Relaxed surfaces of CaIrO3 (C2/m)

Miller indices refer to the conventional cell with roughly a = 9.9 Å, b = 3.2 Å, c = 24.2 Å, beta = 102.1°. A slab's termination, or an adsorbate's site, needn't be the most stable one. Unless it was free, the lattice is the bulk crystal's, which may come from another functional.

A (001) slab (6 Ca, 6 Ir and 18 O atoms, net moment 1.1 μB), relaxed in r2SCAN with the first 17 atoms held:
30
Lattice="3.2055 0 0 1.6027 4.9261 0 0 0 36.7104" pbc="T T F"
Ir 0 0 11.881
O 3.205 3.865 12.507
O 3.205 0.38 13.897
Ir 3.205 4.153 14.471
O 1.603 3.039 14.934
Ca 3.205 1.648 15.943
O 1.603 0.049 16.252
O 3.205 1.645 18.242
Ca 3.205 4.894 18.483
O 1.603 3.576 19.658
Ir 3.205 2.356 20.073
O 1.603 1.167 20.509
O 3.205 3.178 21.881
Ca 1.603 4.857 21.952
O 1.603 1.17 23.371
Ir 3.205 2.397 23.721
O 1.603 3.624 24.072
O 3.205 4.759 7.536
Ca 1.603 3.294 7.934
O 3.205 1.84 8.772
Ir 1.603 0.725 9.263
O 1.603 4.514 9.877
O 1.603 1.052 11.227
Ca 3.205 4.877 25.462
O 3.205 1.622 25.573
O 1.603 3.66 26.913
Ir 3.205 2.476 27.38
O 1.603 1.261 27.828
Ca 1.603 4.788 28.879
O 3.205 3.264 29.178

A (31-3) slab (30 Ca, 30 Ir and 90 O atoms, net moment 8.6 μB), relaxed in r2SCAN:
150
Lattice="6.8837 0 0 -3.4535 23.9157 0 0 0 25.7327" pbc="T T F"
O 2.099 19.815 7.442
O -0.987 13.98 7.556
Ca 3.521 13.985 7.659
O 1.444 15.457 7.658
Ca -0.176 20.031 7.72
O -2.318 20.888 7.892
Ir -0.413 15.852 7.952
Ca 2.422 17.546 8.042
O 1.449 12.559 8.067
O 4.416 16.256 8.1
O 0.116 17.757 8.065
Ir 2.765 21.443 8.122
O 2.869 23.341 8.098
O 4.865 2.232 8.268
Ir 4.644 0.269 8.431
O -0.88 6.795 8.408
Ir -0.432 12.319 8.427
O 0.773 22.153 8.372
Ca 3.662 7.054 8.475
Ca 6.048 4.363 8.646
O 3.82 4.789 8.606
O 1.508 8.245 8.627
O 2.774 0.985 8.687
Ir 3.096 2.974 8.674
O 4.409 12.011 8.698
O 1.212 3.482 8.868
Ir -0.406 8.575 8.889
Ca 2.489 10.565 9.004
O 4.483 9.091 9.064
O 0.123 10.501 9.108
Ca 1.275 14.28 9.83
O 3.564 14.328 9.854
O -0.825 15.738 9.89
O 0.001 20.008 9.992
O 2.433 21.359 10.042
Ir 4.121 16.22 10.13
Ca -2.235 20.378 10.131
O -0.767 12.865 10.301
O 2.15 16.684 10.34
O -2.248 18.109 10.336
Ca 0.096 17.862 10.39
Ir 0.526 21.877 10.38
O 0.879 23.866 10.385
Ir 2.415 0.603 10.647
O 2.721 2.611 10.609
Ir 4.135 12.573 10.629
O -1.383 22.513 10.687
Ir 0.801 3.28 10.826
O 3.697 7.058 10.752
Ca 1.419 7.314 10.802
O -0.743 8.57 10.833
O 0.556 1.307 10.92
O 5.802 3.824 11.027
Ca 3.735 4.824 11.029
O 2.15 12.271 10.961
O 1.489 5.103 11.079
Ir 4.163 8.978 11.069
O 2.207 9.449 11.333
Ca 0.203 10.906 11.399
O 4.752 10.851 11.387
Ca -1.041 14.605 12.1
O 1.287 14.664 12.083
O 3.826 16.08 12.166
Ir 1.857 16.55 12.39
O -2.305 20.38 12.413
Ca 2.32 20.715 12.367
O 0.222 21.663 12.392
O 2.052 0.268 12.629
O 3.894 13.221 12.569
O -0.133 16.998 12.608
O 2.364 18.439 12.622
Ca -2.2 18.183 12.658
Ir -1.661 22.215 12.692
O 0.465 2.991 12.844
Ir 0.167 0.963 12.866
Ir 1.882 12.921 12.866
O 3.298 22.852 12.889
Ir 5.424 3.628 13.041
O 5.165 1.659 13.104
O 1.4 7.404 13.11
Ca -0.92 7.659 13.074
O 3.897 8.844 13.125
O -0.131 12.622 13.163
O 3.542 4.179 13.34
O 6.069 5.463 13.32
Ir 1.907 9.292 13.342
Ca 1.443 5.128 13.366
O -0.062 9.763 13.566
O 2.477 11.179 13.649
Ca 4.804 11.237 13.633
Ca 3.561 14.937 14.334
O -0.988 14.992 14.346
O 1.557 16.394 14.399
Ir -0.399 16.864 14.664
O 2.275 20.74 14.653
Ca 0.029 21.019 14.704
O -2.039 22.019 14.706
O 6.661 0.62 14.812
O 1.614 13.571 14.772
O -2.377 17.272 14.9
Ca 2.345 18.529 14.93
Ir 2.962 22.562 14.907
O 5.146 3.33 15.046
O 0.067 18.785 14.981
Ir 4.802 1.324 15.086
Ir -0.371 13.27 15.103
O 1.043 23.232 15.123
O 2.885 1.977 15.348
Ca 3.667 7.981 15.342
Ir 3.237 3.965 15.352
O -0.872 7.734 15.397
O 1.614 9.159 15.392
O 4.531 12.978 15.431
Ca 5.998 5.465 15.601
Ir -0.357 9.622 15.603
O 1.331 4.483 15.69
O 3.763 5.835 15.741
O 4.589 10.104 15.843
O 0.199 11.515 15.878
Ca 2.488 11.563 15.902
O 3.641 15.341 16.624
Ca 1.275 15.277 16.728
O -0.719 16.752 16.668
Ir 4.17 17.267 16.844
O 2.551 22.36 16.865
O 4.443 0.941 17.046
O -0.645 13.831 17.035
O 2.255 17.597 17.105
O -0.056 21.053 17.127
Ca -2.285 21.479 17.087
Ir 0.668 22.869 17.059
Ir 2.573 1.658 17.302
Ir 4.196 13.523 17.306
Ca 0.102 18.789 17.258
O -2.24 19.047 17.325
O 2.99 3.689 17.361
O -1.101 23.61 17.465
O 0.894 2.501 17.635
Ir 0.998 4.399 17.611
O -0.652 9.587 17.633
O 3.647 8.085 17.667
Ca 1.342 8.297 17.691
O 2.315 13.284 17.666
O 6.081 4.954 17.84
Ir 4.177 9.99 17.781
Ca 3.94 5.812 18.013
O 2.32 10.386 18.075
Ca 0.243 11.858 18.074
O 4.75 11.863 18.176
O 1.665 6.027 18.29

A (31-4) slab (30 Ca, 30 Ir and 90 O atoms, net moment 9.3 μB), relaxed in r2SCAN with the first 60 atoms held:
150
Lattice="6.8837 0 0 1.1912 24.3431 0 0 0 26.3358" pbc="T T F"
Ir 6.36 12.437 11.107
O 4.362 12.163 11.47
O 1.44 8.41 11.734
Ca 3.502 7.214 11.786
O 5.822 6.986 11.866
Ir 6.33 8.882 11.924
O 4.917 2.554 12.014
Ca 4.657 20.657 12.044
O 2.542 21.679 11.981
O 7.715 24.172 11.973
O 4.36 9.379 12.132
Ca 2.356 10.849 12.073
O 6.919 10.773 12.064
O 6.921 20.349 12.087
Ir 4.645 0.532 12.222
Ir 2.972 3.192 12.213
Ir 7.508 22.214 12.232
O 6.12 16.027 12.313
Ca 5.824 4.75 12.401
O 3.56 5.058 12.358
Ca 1.241 14.557 12.372
O 3.562 14.633 12.38
O 5.564 22.852 12.431
O 2.766 1.235 12.472
O 1.055 3.728 12.464
Ir 4.15 16.525 12.52
O 4.659 18.421 12.579
O 2.157 16.996 12.711
Ca 6.978 18.192 12.658
O 6.118 13.243 12.975
Ir 4.121 12.969 13.338
O 2.123 12.695 13.701
Ca 1.263 7.746 14.018
O 6.084 8.942 13.966
O 3.583 7.517 14.097
O 4.285 0.36 14.204
O 2.678 3.086 14.245
Ir 4.091 9.413 14.156
O 7.187 22.21 14.212
O 4.68 11.305 14.296
Ca 7.001 11.381 14.304
O 4.682 20.881 14.318
Ca 2.418 21.188 14.276
Ir 0.733 3.724 14.444
O 2.121 9.911 14.363
Ir 2.406 1.063 14.454
O 3.881 16.559 14.545
Ir 5.269 22.746 14.464
Ca 3.585 5.281 14.632
O 1.321 5.589 14.589
Ca 5.885 15.089 14.603
O 1.323 15.165 14.612
O 0.527 1.766 14.703
O 5.7 4.259 14.695
O 3.325 23.384 14.663
Ir 1.911 17.057 14.752
O 2.42 18.952 14.811
O 6.802 17.528 14.942
Ca 4.739 18.724 14.89
O 3.879 13.775 15.206
O 1.911 0.91 6.86
O 4.086 19.196 6.925
O 4.691 22.541 7.101
Ca 1.83 19.342 7.446
Ir 2.954 23.394 7.479
O 6.543 20.035 7.622
Ir 0.416 1.925 7.66
O 1.691 3.288 7.749
Ir 4.73 20.763 7.697
O 1.223 13.495 7.872
O 3.685 14.971 7.871
O 8.054 24.325 7.934
O 5.523 2.579 8.02
Ca 5.728 13.521 7.999
Ca 4.649 17.106 7.998
O 2.737 21.423 7.96
Ir 1.821 15.368 8.134
O 2.357 17.262 8.129
O 6.652 15.833 8.249
Ca 3.378 1.636 8.322
O 3.668 12.157 8.573
Ir 1.781 11.964 8.944
O 6.63 11.683 9.244
O 1.27 6.527 9.49
O 2.983 23.559 9.517
Ca 5.807 6.722 9.556
O 3.673 7.949 9.556
O 4.653 20.991 9.613
O 0.268 1.928 9.69
Ca 4.679 10.287 9.723
Ca 1.361 4.249 9.808
Ir 1.763 8.33 9.787
O 2.314 10.243 9.849
O 2.242 19.679 9.801
Ca 6.872 20.098 9.837
O 6.642 8.828 9.929
Ir 7.985 24.267 9.931
Ir 5.281 2.687 10.018
Ir 2.721 21.563 9.967
O 5.981 4.544 10.064
O 1.427 15.462 10.076
O 4.891 0.688 10.183
O 3.358 3.139 10.236
Ca 3.527 14.029 10.164
O 5.807 14.096 10.152
O 7.708 22.268 10.205
Ir 6.379 15.992 10.274
O 6.909 17.868 10.349
Ca 2.365 17.607 10.416
O 4.415 16.472 10.457
O 1.456 12.679 10.767
Ir 1.889 13.52 15.555
O 6.793 13.263 15.912
O 3.824 9.455 16.213
O 2.047 0.866 16.44
O 1.321 7.99 16.38
Ca 5.889 8.17 16.365
Ir 1.826 9.927 16.386
O 4.882 22.72 16.433
O 0.459 3.587 16.482
O 2.409 11.839 16.503
Ca 4.703 11.943 16.487
Ir 0.158 1.54 16.641
Ir 5.328 4.218 16.639
O 6.755 10.409 16.568
Ir 2.994 23.215 16.618
O 2.283 21.406 16.718
Ca 6.934 21.824 16.667
O 5.932 15.738 16.797
O 1.59 17.135 16.752
O 5.322 2.328 16.873
O 3.54 4.782 16.893
Ca 1.379 5.717 16.884
O 5.993 5.961 16.945
Ca 3.573 15.701 16.942
Ir 6.482 17.666 16.893
O 1.197 23.939 16.979
O 4.571 18.032 17.134
Ca 2.424 19.208 17.108
O 6.969 19.497 17.159
O 1.615 14.298 17.411
Ir 6.449 14.024 17.718
O 4.576 13.874 18.109
O 1.521 10.13 18.415
Ca 3.586 9.142 18.514
Ir 6.391 10.595 18.504
O 5.756 8.763 18.552
Ca 2.486 12.509 18.635
O 4.516 11.118 18.741
O 7.009 12.47 18.774

A (101) slab (18 Ca, 18 Ir and 54 O atoms, net moment 5.8 μB), relaxed in r2SCAN with the first 40 atoms held:
90
Lattice="3.2055 0 0 0 27.9838 0 0 0 29.3603" pbc="T T F"
O 1.603 14.349 11.737
O 0 18.68 11.928
O 0 26.481 11.908
O 0 6.298 12.31
Ir 0 10.926 12.491
Ir 1.603 19.682 12.701
O 1.603 24.311 12.882
O 1.603 4.128 13.284
O 1.603 11.928 13.264
Ca 0 13.809 13.541
O 0 16.26 13.455
O 0 20.684 13.513
Ir 0 5.228 13.954
Ca 1.603 22.381 14.002
O 0 1.53 14.116
O 0 9.756 14.068
Ca 0 25.425 14.07
O 1.603 18.591 14.361
Ir 1.603 2.625 14.68
O 1.603 6.214 14.65
Ir 1.603 16.617 14.68
O 1.603 27.02 14.71
O 1.603 14.643 15
O 0 3.72 15.245
Ca 0 7.809 15.29
O 0 23.477 15.293
Ir 0 0.021 15.406
Ca 1.603 10.853 15.358
O 0 12.55 15.847
Ca 0 19.425 15.82
O 0 16.974 15.905
O 1.603 1.122 16.076
O 1.603 21.305 16.096
O 1.603 8.923 16.478
Ir 1.603 13.551 16.659
Ir 0 22.307 16.87
O 0 26.936 17.05
O 0 14.553 17.433
O 0 6.753 17.453
O 1.603 18.885 17.624
O 0 7.604 7.494
Ir 1.603 8.294 8.346
O 0 21.706 8.761
O 0 1.47 9.103
O 0 9.465 9.102
O 1.603 13.631 9.327
Ca 1.603 22.856 9.538
Ca 1.603 11.158 9.613
Ir 1.603 2.57 9.674
Ca 0 20.023 9.911
O 1.603 26.891 9.941
O 1.603 7.308 10.012
O 0 3.728 10.12
O 0 15.944 10.256
Ir 0 0.014 10.487
Ir 0 14.082 10.462
O 0 24.456 10.472
O 0 12.117 10.87
O 1.603 1.152 11.04
Ca 1.603 5.197 11.073
O 1.603 20.894 11.153
Ir 1.603 25.382 11.235
Ca 0 8.278 11.285
O 1.603 9.953 11.679
Ca 1.603 16.719 11.728
Ca 1.603 16.515 17.632
O 1.603 23.281 17.682
Ir 1.603 7.852 18.126
Ca 0 24.956 18.075
O 1.603 12.339 18.207
Ca 1.603 0.052 18.288
O 1.603 4.098 18.32
O 0 21.117 18.491
Ir 0 5.236 18.873
O 0 8.778 18.888
Ir 0 19.151 18.899
O 0 17.29 19.105
O 0 1.522 19.24
O 1.603 25.925 19.349
O 1.603 6.343 19.419
Ca 0 13.21 19.449
Ir 1.603 2.679 19.686
Ca 1.603 22.075 19.747
Ca 1.603 10.378 19.822
O 1.603 19.603 20.033
O 0 3.78 20.258
O 0 23.769 20.259
O 0 11.527 20.599
Ir 1.603 24.939 21.015
O 0 25.63 21.867

A (310) slab (30 Ca, 30 Ir and 90 O atoms, net moment 6.7 μB), relaxed in r2SCAN with the first 61 atoms held:
150
Lattice="6.8837 0 0 3.2635 23.9424 0 0 0 27.6455" pbc="T T F"
Ir 0 0 11.554
Ca 9.051 17.241 11.736
O 6.731 17.482 11.748
O 5.918 7.831 11.769
O 5.005 0.559 12.048
O 8.993 19.455 12.01
O 0.272 1.955 12.114
Ir 3.925 8.198 12.121
Ca 6.729 19.756 12.085
Ca 7.958 13.636 12.384
O 3.395 13.703 12.42
O 4.614 20.728 12.407
Ir 5.211 2.472 12.537
O 1.955 8.582 12.499
O 5.952 12.191 12.453
Ir 3.954 11.802 12.688
Ir 9.581 21.132 12.84
O 1.957 11.412 12.923
O 5.954 15.022 12.878
O 3.294 2.875 12.969
O 4.513 9.901 12.957
Ca 6.834 9.968 12.993
Ca 1.179 3.847 13.292
Ir 3.984 15.406 13.255
O 7.636 21.649 13.262
O 9.787 23.044 13.329
O 5.799 4.149 13.367
O 1.177 6.122 13.629
Ca 5.741 6.363 13.641
O 8.874 15.773 13.608
Ir 7.908 23.604 13.823
O 3.679 7.492 14.038
Ca 6.812 16.902 14.005
O 4.492 17.143 14.017
O 2.766 0.221 14.316
O 6.754 19.116 14.278
O 4.917 1.616 14.383
Ir 1.686 7.859 14.39
Ca 4.49 19.418 14.354
O 3.713 11.853 14.722
Ca 5.719 13.297 14.653
O 8.04 13.365 14.689
O 9.259 20.39 14.676
Ir 2.972 2.134 14.806
O 6.599 8.243 14.768
Ir 1.715 11.463 14.957
O 3.715 14.683 15.146
Ir 7.342 20.793 15.109
O 1.055 2.537 15.238
O 2.274 9.562 15.225
O 6.601 11.074 15.192
Ca 4.595 9.629 15.261
Ir 8.628 15.068 15.524
O 5.397 21.311 15.531
Ca 5.824 3.509 15.561
O 3.56 3.81 15.636
O 7.548 22.706 15.598
O 5.822 5.783 15.898
Ca 3.502 6.025 15.909
O 6.635 15.434 15.876
Ir 5.669 23.265 16.092
O 2.575 1.314 7.698
Ir 2.737 3.185 8.196
O 8.319 18.446 8.215
O 0.834 3.351 8.397
O 3.807 4.725 8.506
O 3.178 16.04 8.725
O 5.016 22.433 8.788
O 5.73 6.996 8.875
Ir 8.435 16.835 8.928
Ca 6.083 4.829 9.015
Ca 3.447 7.123 9.092
O 6.539 16.561 9.22
Ir 2.104 0.3 9.259
Ca 4.671 17.686 9.486
O 1.283 8.204 9.564
Ca 8.787 20.371 9.646
O 0.239 0.816 9.733
O 4.125 19.806 9.69
O 2.482 2.214 9.915
Ir 6.259 8.499 9.931
O 5.69 13.989 10.149
Ca 3.337 14.062 10.115
O 4.256 8.896 10.241
O 8.131 12.498 10.235
O 6.694 20.916 10.185
Ir 0.543 2.735 10.279
Ir 6.25 12.176 10.508
O 8.219 15.414 10.516
Ir 4.864 21.42 10.451
Ca 2.283 10.352 10.6
O 5.504 3.234 10.682
O 6.804 10.249 10.719
O 4.22 11.788 10.686
O 1.062 4.583 10.882
Ca 3.412 4.161 10.957
Ir 6.251 15.719 10.973
O 9.82 22.006 10.976
O 5.12 23.313 11.053
O 3.485 6.409 11.238
Ca 1.22 6.727 11.415
O 4.248 16.128 11.35
Ca 4.445 16.564 16.179
O 1.422 7.15 16.312
O 9.049 16.858 16.421
O 3.804 23.878 16.571
O 2.704 1.271 16.67
Ir 6.317 7.532 16.656
Ca 9.139 19.107 16.685
O 4.625 18.676 16.76
O 5.812 13.13 16.934
O 4.361 7.909 17.015
O 8.341 11.527 16.976
Ca 3.506 13.119 17.049
O 7.054 20.019 16.962
Ir 0.75 1.834 17.186
Ir 6.323 11.195 17.197
O 5.793 2.336 17.441
O 4.335 10.839 17.417
Ir 5.138 20.518 17.368
Ca 2.27 9.238 17.471
O 6.862 9.288 17.45
O 8.353 14.385 17.495
O 3.198 21.025 17.728
Ir 6.363 14.893 17.811
Ca 3.678 3.126 17.87
O 5.425 22.442 17.909
O 1.408 3.416 17.99
O 4.474 15.329 18.095
O 3.466 5.441 18.166
Ca 1.131 5.656 18.234
Ir 3.55 22.941 18.366
O 6.026 6.907 18.578
Ca 2.353 16.2 18.594
Ca 6.459 18.349 18.587
O 0.577 0.81 18.84
Ir 3.972 7.219 18.841
O 6.948 16.186 19.046
Ca 8.047 12.38 19.106
O 8.738 18.549 19.12
O 2.117 7.503 19.242
O 6.012 11.216 19.233
O 4.861 19.874 19.243
Ir 3.971 10.802 19.347
O 3.392 12.611 19.298
Ir 2.958 20.059 19.461
Ca 6.921 8.937 19.643
O 4.548 8.953 19.64
O 2.093 10.336 19.603
O 3.118 21.926 19.946

A (10-1) slab (18 Ca, 18 Ir and 54 O atoms, net moment 5.6 μB), relaxed in r2SCAN:
90
Lattice="3.2055 0 0 0 24.1605 0 0 0 30.2015" pbc="T T F"
O 1.603 20.456 7.537
Ca 0 9.629 7.973
O 0 7.369 8.413
Ir 0 20.675 8.643
O 0 22.657 8.757
O 0 11.579 9.17
O 1.603 9.403 9.312
Ca 0 16.736 9.345
O 0 18.896 9.433
Ir 1.603 7.395 9.651
Ca 1.603 3.305 9.835
O 0 14.573 9.825
O 1.603 21.074 9.915
Ir 1.603 23.083 9.92
O 1.603 1.004 9.999
O 1.603 5.469 10.024
Ir 1.603 11.164 10.328
O 1.603 16.738 10.812
O 0 7.628 10.908
Ir 1.603 14.705 11.033
Ca 1.603 19.091 11.113
O 0 23.393 11.127
Ir 0 1.204 11.323
O 0 3.265 11.303
O 1.603 12.779 11.43
O 0 10.564 11.476
Ca 0 5.48 11.73
Ca 1.603 8.887 12.334
O 0 14.857 12.326
O 1.603 1.351 12.529
O 0 19.502 12.75
Ca 0 12.375 13.068
O 1.603 6.411 13.156
Ca 1.603 15.802 13.843
Ir 1.603 19.767 13.948
Ca 0 2.344 13.999
O 0 8.488 13.975
O 1.603 10.73 13.986
O 1.603 21.751 13.954
Ir 0 6.551 14.421
O 1.603 13.535 14.539
O 1.603 17.924 14.567
O 0 4.602 14.66
O 0 0.098 15.031
Ir 0 10.126 15.101
Ir 0 22.206 15.101
O 0 20.153 15.171
O 0 15.649 15.541
O 1.603 2.327 15.634
O 1.603 6.716 15.663
Ir 0 13.7 15.78
O 1.603 9.522 16.216
O 0 11.764 16.226
Ca 0 17.907 16.203
O 1.603 22.66 16.247
Ir 1.603 0.484 16.254
Ca 1.603 4.449 16.358
O 1.603 13.84 17.045
Ca 0 7.876 17.133
O 0 0.749 17.451
O 1.603 18.901 17.672
O 0 5.394 17.876
Ca 1.603 11.364 17.868
Ca 0 14.771 18.472
O 0 9.687 18.725
O 1.603 7.472 18.772
O 0 16.986 18.898
Ir 0 19.047 18.878
Ca 1.603 1.161 19.089
O 0 21.019 19.075
Ir 1.603 5.547 19.168
O 0 12.623 19.294
O 1.603 3.513 19.389
Ir 1.603 9.087 19.874
O 1.603 14.782 20.177
O 1.603 19.247 20.202
Ir 1.603 21.328 20.282
O 1.603 23.337 20.287
O 0 5.678 20.376
Ca 1.603 16.946 20.366
Ir 1.603 12.856 20.55
O 0 1.355 20.768
Ca 0 3.516 20.856
O 1.603 10.849 20.889
O 0 8.673 21.032
O 0 21.755 21.444
Ir 0 23.737 21.559
O 0 12.882 21.788
Ca 0 10.622 22.229
O 1.603 23.955 22.665

A (10-1) slab (30 Ca, 30 Ir and 90 O atoms, net moment 8.1 μB), relaxed in r2SCAN:
150
Lattice="3.2055 0 0 0 24.1605 0 0 0 39.8579" pbc="T T F"
O 1.603 20.501 7.403
Ca 0 9.628 8.066
O 0 7.378 8.5
Ir 0 20.707 8.511
O 0 22.691 8.652
O 0 11.596 9.211
Ca 0 16.745 9.235
O 0 18.914 9.279
O 1.603 9.422 9.396
Ir 1.603 7.415 9.744
O 0 14.587 9.772
O 1.603 21.098 9.781
Ir 1.603 23.106 9.819
O 1.603 1.024 9.959
Ca 1.603 3.33 9.955
O 1.603 5.495 10.138
Ir 1.603 11.205 10.381
O 1.603 16.767 10.694
O 0 7.665 10.989
Ir 1.603 14.74 10.978
Ca 1.603 19.116 10.967
O 0 23.39 11.03
Ir 0 1.191 11.294
O 0 3.276 11.437
O 0 10.628 11.543
O 1.603 12.834 11.453
Ca 0 5.517 11.843
O 0 14.913 12.271
Ca 1.603 8.97 12.408
O 1.603 1.307 12.499
O 0 19.663 12.561
Ca 0 12.464 13.12
O 1.603 6.574 13.198
Ca 1.603 15.849 13.755
Ir 1.603 19.904 13.758
O 1.603 21.886 13.817
Ca 0 2.443 13.895
O 0 8.634 14.065
O 1.603 10.856 14.069
O 1.603 18.021 14.283
Ir 0 6.692 14.461
O 0 4.721 14.599
O 1.603 13.637 14.607
O 0 0.203 14.926
O 0 20.261 14.999
Ir 0 22.32 14.967
Ir 0 10.266 15.192
O 1.603 2.431 15.536
O 0 15.766 15.455
O 1.603 6.82 15.709
Ir 0 13.85 15.852
Ca 0 18.017 15.904
Ir 1.603 0.587 16.147
O 1.603 22.76 16.124
Ca 1.603 4.537 16.281
O 1.603 9.65 16.306
O 0 11.912 16.329
O 1.603 14.026 17.127
Ca 0 7.966 17.19
O 0 0.859 17.333
O 1.603 18.58 17.529
O 0 5.395 17.878
Ca 1.603 11.441 17.941
Ca 0 14.805 18.707
Ir 0 18.824 18.715
O 1.603 7.504 18.787
O 0 9.768 18.817
O 0 20.806 18.77
Ca 1.603 1.348 18.979
Ir 1.603 5.541 19.154
O 0 16.951 19.261
O 0 12.582 19.445
O 1.603 3.603 19.454
Ir 1.603 9.148 19.929
Ir 1.603 21.228 19.929
O 1.603 23.278 19.899
O 1.603 19.178 19.959
O 0 5.714 20.413
O 1.603 14.693 20.404
O 0 1.345 20.597
Ir 1.603 12.756 20.704
Ca 1.603 16.948 20.879
O 0 8.529 21.041
O 1.603 10.792 21.071
O 0 21.651 21.087
Ir 0 23.633 21.143
Ca 0 3.491 21.151
Ca 1.603 6.856 21.917
O 0 12.901 21.98
O 1.603 23.877 22.328
O 0 17.438 22.524
O 1.603 4.271 22.73
Ca 0 10.331 22.668
O 0 6.384 23.528
O 1.603 8.646 23.552
Ca 1.603 13.76 23.577
Ir 1.603 17.71 23.711
O 1.603 19.697 23.734
Ca 0 0.28 23.954
Ir 0 4.447 24.006
O 1.603 11.476 24.148
O 1.603 15.866 24.322
O 0 2.53 24.403
Ir 0 8.03 24.666
O 0 18.093 24.932
Ir 0 20.136 24.891
O 0 22.196 24.859
O 1.603 4.659 25.251
O 0 13.575 25.258
Ir 0 11.605 25.397
O 1.603 0.276 25.575
O 1.603 7.44 25.789
O 0 9.662 25.792
Ca 0 15.853 25.963
O 1.603 20.571 26.041
Ca 1.603 2.447 26.103
Ir 1.603 22.552 26.1
Ca 0 5.832 26.738
O 1.603 11.722 26.66
O 0 22.794 27.297
Ca 1.603 9.327 27.45
O 1.603 16.99 27.359
O 0 3.384 27.587
Ca 0 12.779 28.015
O 0 7.669 28.315
O 1.603 5.463 28.405
O 0 15.02 28.421
Ir 0 17.105 28.564
O 0 19.066 28.828
Ir 1.603 3.557 28.88
O 0 10.631 28.869
Ca 1.603 23.341 28.891
O 1.603 1.53 29.164
Ir 1.603 7.091 29.477
O 1.603 12.802 29.72
Ca 1.603 14.967 29.903
O 1.603 17.273 29.899
Ir 1.603 19.351 30.039
O 0 3.709 30.085
Ir 1.603 10.881 30.114
O 1.603 21.359 30.077
O 1.603 8.874 30.462
Ca 0 1.552 30.623
O 0 6.7 30.647
O 0 23.543 30.579
O 0 19.766 31.206
Ir 0 21.75 31.347
O 0 10.918 31.358
Ca 0 8.668 31.792
O 1.603 21.956 32.455

A (20-3) slab (18 Ca, 18 Ir and 54 O atoms, net moment 3.6 μB), relaxed in r2SCAN with the first 46 atoms held:
90
Lattice="3.2055 0 0 -1.6027 25.5973 0 0 0 30.3199" pbc="T T F"
O 0 2.768 11.684
Ir 0 4.731 11.722
O 0 22.033 12.01
O 1.603 8.913 12.067
O 1.603 0.321 12.405
O 0 17.878 12.443
Ir 0 23.959 12.489
Ca 1.603 13.891 12.811
O 1.603 4.683 12.987
Ir 0 8.122 13.069
O 1.603 11.561 13.151
Ca 1.603 2.354 13.327
Ir 1.603 17.883 13.649
O 1.603 15.924 13.733
O 1.603 23.964 13.696
O 1.603 7.332 14.071
O 1.603 19.81 14.128
Ir 0 11.513 14.416
O 0 9.529 14.491
O 0 13.477 14.454
Ca 0 5.55 14.678
O 0 17.976 14.934
O 0 2.941 14.992
Ca 0 15.603 15.33
Ir 0 19.986 15.348
Ca 0 24.369 15.365
O 1.603 11.433 15.703
O 0 21.995 15.761
Ca 1.603 8.825 16.017
O 1.603 0.898 16.242
O 1.603 4.846 16.204
Ir 1.603 2.861 16.279
O 0 7.042 16.624
O 1.603 20.162 16.567
O 1.603 16.008 17
Ir 1.603 22.089 17.046
O 1.603 24.048 16.962
Ca 0 12.02 17.369
O 0 2.813 17.544
Ir 1.603 6.252 17.626
O 0 9.691 17.709
Ca 0 0.483 17.884
Ir 0 16.013 18.206
O 0 14.053 18.29
O 0 22.093 18.253
O 0 5.462 18.628
O 0 10.372 7.448
O 1.603 19.821 7.875
Ir 1.603 9.969 8.463
Ca 0 15.623 8.636
O 0 13.376 8.663
Ir 0 19.741 8.995
O 0 17.763 9.169
O 0 9.061 9.505
O 0 21.66 9.546
O 1.603 11.255 9.94
Ir 1.603 13.24 9.866
O 1.603 15.278 10.062
Ca 1.603 7.45 10.265
O 1.603 19.853 10.331
O 1.603 4.925 10.515
Ca 1.603 17.566 10.807
Ir 1.603 21.84 10.773
Ca 0 0.663 11.003
O 0 13.149 11.168
O 1.603 23.898 11.153
Ca 0 10.668 11.496
O 0 6.724 11.664
O 0 17.933 18.743
O 1.603 7.688 19.03
Ir 1.603 9.718 18.995
O 1.603 11.699 19.004
Ca 1.603 3.596 19.158
O 1.603 1.177 19.501
O 1.603 16.08 19.55
Ca 1.603 13.748 19.699
Ca 1.603 22.385 19.898
Ir 1.603 18.126 19.965
O 0 9.534 20.232
Ca 0 7.261 20.295
O 1.603 20.113 20.401
O 0 3.057 20.712
O 1.603 24.699 20.664
Ir 0 1.166 20.793
O 0 18.302 21.198
O 0 22.21 21.543
Ir 0 20.229 21.734
O 1.603 1.011 22.009
Ca 0 24.338 22.07
O 1.603 20.162 22.856
